Relaxed surfaces of CsGe2AsRh4 (P4/nmm)

Miller indices refer to the conventional cell with roughly a = 5.7 Å, c = 10.2 Å. A slab's termination, or an adsorbate's site, needn't be the most stable one. Unless it was free, the lattice is the bulk crystal's, which may come from another functional.

A (001) slab with Cs2 beyond the crystal's formula (As2Cs4Ge4Rh8), relaxed in r2SCAN:
18
Lattice="5.7771 0 0 0 5.7771 0 0 0 26.5045" pbc="T T F"
Cs 4.333 1.444 8.452
Cs 1.444 4.333 8.452
Ge 4.333 4.333 10.536
As 1.444 1.444 10.552
Rh 0.002 0.002 11.814
Rh 2.887 0.002 11.814
Rh 0.002 2.887 11.814
Rh 2.887 2.887 11.814
Ge 4.333 1.444 13.252
Ge 1.444 4.333 13.252
Rh 2.89 2.89 14.691
Rh 5.775 2.89 14.691
Rh 2.89 5.775 14.691
Rh 5.775 5.775 14.691
Ge 1.444 1.444 15.968
As 4.333 4.333 15.952
Cs 4.333 1.444 18.053
Cs 1.444 4.333 18.053

A (001) slab with Cs2 beyond the crystal's formula (As4Cs6Ge8Rh16), relaxed in r2SCAN:
34
Lattice="5.7771 0 0 0 11.5541 0 0 0 26.5045" pbc="T T F"
Cs 1.444 1.698 8.417
Cs 1.444 6.963 8.409
Cs 4.333 10.122 8.431
Ge 4.333 7.198 10.528
As 1.444 10.123 10.524
Ge 4.333 1.468 10.552
As 1.444 4.321 10.638
Rh 0.005 0.004 11.803
Rh 2.884 0.004 11.803
Rh 2.899 5.772 11.829
Rh 5.767 5.772 11.829
Rh 2.891 8.671 11.769
Rh 5.775 8.671 11.769
Rh 2.892 2.883 11.862
Rh 5.774 2.883 11.862
Ge 1.444 7.233 13.215
Ge 4.333 10.121 13.224
Ge 1.444 1.433 13.28
Ge 4.333 4.321 13.289
Rh 0.003 8.671 14.643
Rh 2.885 8.671 14.643
Rh 0.002 2.883 14.735
Rh 2.886 2.883 14.735
Rh 0.01 5.782 14.676
Rh 2.878 5.782 14.676
Rh 2.893 11.55 14.701
Rh 5.772 11.55 14.701
As 4.333 7.233 15.866
As 4.333 1.431 15.981
Ge 1.444 4.356 15.977
Ge 1.444 10.086 15.952
Cs 1.444 1.433 18.074
Cs 4.333 4.592 18.095
Cs 4.333 9.856 18.088
